Relaxed surfaces of Zr4CN (Imma)

Miller indices refer to the conventional cell with roughly a = 6.6 Å, b = 6.6 Å, c = 9.3 Å. A slab's termination, or an adsorbate's site, needn't be the most stable one. Unless it was free, the lattice is the bulk crystal's, which may come from another functional.

A (110) slab (6 C, 6 N and 24 Zr atoms, net moment 2.5 μB), relaxed in r2SCAN:
36
Lattice="6.5829 0 0 -0.0221 6.5828 0 0 0 26.7803" pbc="T T F"
C 4.918 1.661 7.481
N 4.908 4.938 7.512
Zr 6.467 0.004 7.671
Zr 3.379 3.31 7.655
Zr 6.451 3.316 7.699
Zr 3.376 6.578 7.668
Zr 1.619 1.733 9.918
Zr 4.926 1.679 9.866
C 3.28 3.299 9.907
N 6.554 3.3 9.915
Zr 1.616 4.89 9.899
Zr 4.922 4.902 9.872
Zr 0.066 3.292 12.144
N 1.625 1.658 12.214
Zr 3.189 3.298 12.167
C 1.614 4.954 12.214
Zr 0.054 0.023 12.272
Zr 3.195 0.029 12.287
Zr 1.637 1.582 14.493
Zr 1.62 5.023 14.508
N 3.272 0.017 14.566
C 6.568 0.016 14.567
Zr 4.906 1.586 14.614
Zr 4.888 5.046 14.636
Zr 3.347 0.011 16.863
Zr 6.503 0.018 16.881
C 4.907 1.678 16.874
Zr 3.282 3.318 16.915
Zr 6.505 3.325 16.909
N 4.897 4.951 16.865
Zr 1.603 1.784 19.113
Zr 4.918 1.776 19.125
Zr 4.914 4.848 19.081
Zr 1.601 4.853 19.109
C 3.264 3.31 19.299
N 6.54 3.311 19.268

A (001) slab (6 C, 6 N and 24 Zr atoms, net moment 2.3 μB), relaxed in r2SCAN with the first 12 atoms held:
36
Lattice="6.5848 0 0 0 6.6031 0 0 0 26.7118" pbc="T T F"
Zr 3.292 3.389 12.147
Zr 3.292 6.515 12.147
Zr 0 3.389 12.238
N 1.646 4.952 12.192
N 4.939 4.952 12.192
Zr 0 6.515 12.238
C 0 0 14.516
C 0 3.302 14.516
Zr 1.589 4.952 14.467
Zr 4.996 4.952 14.467
Zr 1.589 1.651 14.565
Zr 4.996 1.651 14.565
N 1.658 1.651 7.489
N 4.927 1.651 7.489
Zr 0 0.118 7.674
Zr 3.292 0.123 7.667
Zr 0 3.183 7.674
Zr 3.292 3.178 7.667
C 3.292 0.01 9.903
Zr 1.672 1.651 9.854
Zr 4.913 1.651 9.854
C 3.292 3.292 9.903
Zr 1.703 4.952 9.888
Zr 4.882 4.952 9.888
Zr 0 0.09 16.809
N 1.651 1.651 16.82
N 4.933 1.651 16.82
Zr 0 3.212 16.809
Zr 3.292 0.052 16.853
Zr 3.292 3.249 16.853
Zr 1.745 1.651 19.046
Zr 4.84 1.651 19.046
Zr 1.748 4.952 19.058
Zr 4.837 4.952 19.058
C 3.292 0.002 19.215
C 3.292 3.3 19.215

A (101) slab (4 C, 4 N and 16 Zr atoms, net moment 5.5 μB), relaxed in r2SCAN with the first 12 atoms held:
24
Lattice="6.5829 0 0 3.2712 5.7126 0 0 0 24.3839" pbc="T T F"
C 3.293 1.909 10.186
N 6.585 1.909 10.186
C 8.22 4.765 10.186
Zr 4.95 0.962 11.454
Zr 1.641 1.053 11.503
Zr 3.225 3.778 11.511
Zr 6.656 3.757 11.503
N 1.649 2.864 12.873
Zr 6.655 1.95 14.235
Zr 3.224 1.97 14.242
Zr 8.239 4.675 14.242
Zr 4.93 4.766 14.291
N 4.954 0.964 7.81
Zr 3.402 0.064 8.815
Zr 6.488 0.076 8.835
Zr 4.945 2.736 8.835
Zr 1.642 2.86 8.985
C 1.664 0.964 15.56
N 3.286 3.813 15.56
C 6.59 3.822 15.56
Zr 1.661 2.871 16.788
Zr 4.933 2.971 16.831
Zr 3.374 5.661 16.831
Zr 6.478 5.664 16.875

A (211) slab (8 C, 8 N and 32 Zr atoms, net moment 8.1 μB), relaxed in r2SCAN with the first 17 atoms held:
48
Lattice="6.5829 0 0 3.2491 10.928 0 0 0 26.9604" pbc="T T F"
Zr 1.639 2.547 11.673
Zr 4.912 2.602 11.76
Zr 3.321 7.994 11.771
Zr 6.473 8.008 11.788
C 4.909 6.482 12.439
Zr 3.344 4.957 13.09
Zr 6.497 4.971 13.107
Zr 4.905 10.363 13.117
Zr 8.179 10.418 13.205
N 4.92 3.506 13.843
C 3.253 8.97 13.843
N 6.544 8.97 13.843
Zr 4.91 7.521 14.481
Zr 3.343 2.04 14.58
Zr 6.495 2.054 14.596
Zr 8.184 7.576 14.569
C 4.931 0.529 15.247
Zr 1.627 0.38 7.7
Zr 4.953 0.381 7.76
N 3.267 9.874 8.213
C 6.527 9.863 8.183
Zr 3.189 3.009 9.002
Zr 6.67 3.012 8.969
Zr 4.887 8.58 9.027
Zr 8.197 8.56 8.971
C 1.64 1.505 9.645
Zr 1.628 5.403 10.337
Zr 3.302 10.918 10.336
Zr 6.51 10.925 10.327
Zr 4.908 5.451 10.409
N 3.282 4.011 11.008
C 6.556 4.008 11.007
N 4.903 9.464 11.068
Zr 4.927 4.448 15.921
Zr 1.619 4.539 15.91
Zr 3.157 9.913 15.94
Zr 6.64 9.897 15.919
C 3.26 3.021 16.664
N 6.575 3.014 16.667
N 8.193 8.501 16.698
Zr 4.919 1.614 17.234
Zr 3.154 7.003 17.251
Zr 6.652 7 17.263
Zr 1.621 1.693 17.454
C 8.201 5.604 18.069
Zr 3.154 4.084 18.63
Zr 6.669 4.076 18.591
N 1.612 2.838 19.179
